Relaxed surfaces of NFCa2 (I41/amd)

Miller indices refer to the conventional cell with roughly a = 4.9 Å, c = 10.5 Å. A slab's termination, or an adsorbate's site, needn't be the most stable one. Unless it was free, the lattice is the bulk crystal's, which may come from another functional.

A (100) slab (20 Ca, 10 F and 10 N atoms), relaxed in r2SCAN:
40
Lattice="4.8746 0 0 0 10.4197 0 0 0 24.7692" pbc="T T F"
Ca 2.437 0.293 7.42
Ca 0 2.312 7.42
F 0 5.428 7.538
F 2.437 7.596 7.538
N 2.437 2.66 7.597
Ca 2.437 4.979 7.616
Ca 0 8.045 7.616
N 0 10.365 7.597
F 2.437 0.078 9.95
F 0 2.527 9.95
Ca 2.437 2.779 9.947
N 2.437 5.201 9.94
N 0 7.824 9.94
Ca 0 10.246 9.947
Ca 0 5.439 9.951
Ca 2.437 7.586 9.951
N 0 0 12.385
Ca 2.437 0.237 12.385
Ca 0 2.368 12.385
N 2.437 2.605 12.385
Ca 2.437 4.948 12.385
F 0 5.199 12.385
F 2.437 7.825 12.385
Ca 0 8.077 12.385
F 2.437 0.078 14.819
F 0 2.527 14.819
Ca 2.437 2.779 14.823
N 2.437 5.201 14.829
Ca 0 5.439 14.818
Ca 2.437 7.586 14.818
N 0 7.824 14.829
Ca 0 10.246 14.823
N 2.437 2.66 17.172
Ca 2.437 4.979 17.153
F 0 5.428 17.231
F 2.437 7.596 17.231
Ca 0 8.045 17.153
N 0 10.365 17.172
Ca 2.437 0.293 17.349
Ca 0 2.312 17.349

A (101) slab (12 Ca, 6 F and 6 N atoms), relaxed in r2SCAN:
24
Lattice="4.8746 0 0 -2.4373 5.7518 0 0 0 27.1622" pbc="T T F"
F 0 1.693 7.691
Ca 2.437 1.708 7.747
N 2.437 3.669 8.769
Ca 0 3.875 8.755
Ca 0 0.108 9.506
N 2.437 0.367 9.648
Ca 2.437 2.499 10.8
F 0 2.782 10.909
F 2.437 5.033 11.913
Ca 0 5.228 12.002
N 2.437 1.609 13.048
Ca 0 1.822 13.13
Ca 2.437 3.778 14.032
N 0 3.991 14.114
Ca 2.437 0.373 15.16
F 0 0.568 15.249
F 2.437 2.818 16.253
Ca 0 3.102 16.362
N 0 5.234 17.514
Ca 2.437 5.492 17.657
Ca 2.437 1.726 18.407
N 0 1.931 18.394
Ca 0 3.893 19.415
F 2.437 3.908 19.471

A (001) slab (12 Ca, 6 F and 6 N atoms), relaxed in r2SCAN:
24
Lattice="4.8746 0 0 0 4.8746 0 0 0 28.5283" pbc="T T F"
Ca 0 0 7.709
N 0 2.437 7.88
F 2.437 0 7.956
Ca 2.437 2.437 8.022
F 0 0 10.242
Ca 0 2.437 10.185
N 2.437 2.437 10.406
Ca 2.437 0 10.584
Ca 2.437 2.437 12.746
N 2.437 0 12.967
F 0 2.437 12.983
Ca 0 0 13.209
Ca 2.437 0 15.319
F 2.437 2.437 15.546
N 0 0 15.562
Ca 0 2.437 15.783
Ca 0 0 17.944
N 0 2.437 18.122
F 2.437 0 18.286
Ca 2.437 2.437 18.344
Ca 0 2.437 20.507
F 0 0 20.572
N 2.437 2.437 20.648
Ca 2.437 0 20.82

A (105) slab (24 Ca, 12 F and 12 N atoms), relaxed in r2SCAN:
48
Lattice="4.8746 0 0 -2.4373 13.2535 0 0 0 26.9962" pbc="T T F"
F 0 10.309 7.767
Ca 2.437 10.291 7.76
Ca 0 12.731 7.846
N 2.437 12.496 7.932
F 0 3.082 9.214
Ca 2.437 3.052 9.219
N 2.437 8.732 9.507
Ca 0 8.872 9.627
Ca 0 0.68 9.663
N 2.437 0.915 9.948
Ca 2.437 6.603 10.351
F 0 6.648 10.544
N 2.437 4.311 11.132
Ca 0 12.171 11.282
Ca 0 4.34 11.375
F 2.437 12.193 11.395
Ca 2.437 9.815 11.544
N 0 9.833 11.845
Ca 2.437 1.942 12.192
F 0 2.107 12.523
F 2.437 7.484 12.569
Ca 0 7.66 12.904
Ca 2.437 5.192 13.424
N 0 13.123 13.409
N 0 5.251 13.587
Ca 2.437 13.181 13.573
Ca 0 10.713 14.092
F 2.437 10.89 14.427
F 2.437 3.013 14.473
Ca 0 3.178 14.805
N 0 8.54 15.151
Ca 2.437 8.559 15.452
Ca 2.437 0.78 15.621
F 2.437 6.18 15.601
Ca 0 6.202 15.714
N 0 0.809 15.865
F 0 11.725 16.452
Ca 2.437 11.771 16.645
N 0 4.205 17.048
Ca 2.437 4.44 17.333
Ca 0 9.501 17.369
N 2.437 9.642 17.489
F 2.437 2.038 17.782
Ca 0 2.068 17.777
Ca 0 5.642 19.15
N 2.437 5.877 19.064
F 0 8.064 19.23
Ca 2.437 8.083 19.236

A (101) slab (20 Ca, 10 F and 10 N atoms), relaxed in r2SCAN with the first 16 atoms held:
40
Lattice="4.8746 0 0 -2.4373 5.7518 0 0 0 35.9928" pbc="T T F"
Ca 2.437 3.761 14.031
N 0 3.98 14.133
Ca 2.437 0.369 15.134
F 0 0.588 15.237
F 2.437 2.947 16.341
Ca 0 3.166 16.443
N 0 5.307 17.444
Ca 2.437 5.526 17.547
Ca 2.437 1.695 18.446
N 0 1.915 18.548
Ca 0 4.055 19.55
F 2.437 4.274 19.652
F 2.437 0.882 20.756
Ca 0 1.101 20.858
N 0 3.241 21.86
Ca 2.437 3.46 21.962
F 0 1.682 7.693
Ca 2.437 1.697 7.747
N 2.437 3.662 8.763
Ca 0 3.865 8.753
Ca 0 0.097 9.505
N 2.437 0.358 9.65
Ca 2.437 2.494 10.8
F 0 2.796 10.917
F 2.437 5.002 11.908
Ca 0 5.214 11.999
N 2.437 1.606 13.04
Ca 0 1.826 13.143
Ca 0 5.395 22.85
N 2.437 5.615 22.953
Ca 0 2.007 23.994
F 2.437 2.219 24.085
F 0 4.425 25.076
Ca 2.437 4.727 25.193
N 0 1.111 26.342
Ca 2.437 1.373 26.488
Ca 0 3.356 27.24
N 2.437 3.56 27.229
Ca 2.437 5.524 28.246
F 0 5.539 28.3

A (100) slab (32 Ca, 16 F and 16 N atoms), relaxed in r2SCAN with the first 16 atoms held:
64
Lattice="4.8746 0 0 0 10.4197 0 0 0 32.0811" pbc="T T F"
F 2.437 0 14.822
F 0 2.605 14.822
Ca 2.437 2.847 14.822
N 2.437 5.21 14.822
Ca 0 5.452 14.822
Ca 2.437 7.573 14.822
N 0 7.815 14.822
Ca 0 10.178 14.822
N 0 0 17.259
Ca 2.437 0.242 17.259
Ca 0 2.363 17.259
N 2.437 2.605 17.259
Ca 2.437 4.968 17.259
F 0 5.21 17.259
F 2.437 7.815 17.259
Ca 0 8.057 17.259
Ca 2.437 0.293 7.434
Ca 0 2.312 7.434
F 0 5.421 7.536
F 2.437 7.603 7.536
N 2.437 2.658 7.609
Ca 2.437 4.974 7.615
Ca 0 8.05 7.615
N 0 10.367 7.609
N 2.437 5.2 9.937
Ca 0 5.439 9.947
Ca 2.437 7.585 9.947
N 0 7.824 9.937
F 2.437 0.077 9.961
F 0 2.528 9.961
Ca 2.437 2.782 9.958
Ca 0 10.243 9.958
Ca 2.437 0.236 12.398
Ca 0 2.369 12.398
N 2.437 2.608 12.405
Ca 2.437 4.967 12.383
F 0 5.215 12.371
F 2.437 7.81 12.371
Ca 0 8.057 12.383
N 0 10.417 12.405
F 2.437 0.005 19.71
F 0 2.6 19.71
Ca 2.437 2.847 19.698
N 2.437 5.207 19.676
Ca 0 5.446 19.684
Ca 2.437 7.579 19.684
N 0 7.818 19.676
Ca 0 10.177 19.698
Ca 2.437 0.23 22.134
Ca 0 2.375 22.134
N 2.437 2.614 22.145
Ca 2.437 5.033 22.123
F 0 5.287 22.12
F 2.437 7.737 22.12
Ca 0 7.992 22.123
N 0 10.41 22.145
F 2.437 0.212 24.545
F 0 2.393 24.545
Ca 2.437 2.841 24.466
N 2.437 5.157 24.472
N 0 7.867 24.472
Ca 0 10.184 24.466
Ca 0 5.503 24.647
Ca 2.437 7.522 24.647
